Relaxed point defects in IrOs3B4 (P-6m2)

Each is one defect in a periodic cell, named by the atoms that it adds and removes. Nearby atoms may have rearranged, and its site needn't be the most stable one. Unless it was free, the lattice is the bulk crystal's, which may come from another functional.

One interstitial H atom (B12HIr3Os9), relaxed in r2SCAN with the lattice free:
25
Lattice="-4.4019 -2.5414 0 4.4019 -2.5414 0 0 0 11.2923" pbc="T T T"
B -0.002 -3.402 1.383
B -1.466 -0.861 1.382
B 1.467 -0.864 1.383
Os -1.471 -2.554 2.773
Os 1.467 -2.56 2.773
Os 0.004 -0.012 2.773
B -0.019 -3.392 4.173
B -1.449 -0.851 4.173
B 1.467 -0.883 4.173
H -2.935 -1.709 5.403
Os -1.433 -2.576 5.621
Os 1.467 -2.516 5.621
Os -0.035 -0.034 5.621
B -0.008 -3.398 7.068
B -1.459 -0.857 7.068
B 1.467 -0.871 7.068
Os -1.471 -2.554 8.468
Os 1.467 -2.559 8.468
Os 0.003 -0.013 8.468
B -0.002 -3.402 9.857
B -1.466 -0.861 9.857
B 1.467 -0.863 9.857
Ir -1.469 -2.555 11.267
Ir 1.467 -2.558 11.267
Ir 0.002 -0.013 11.267
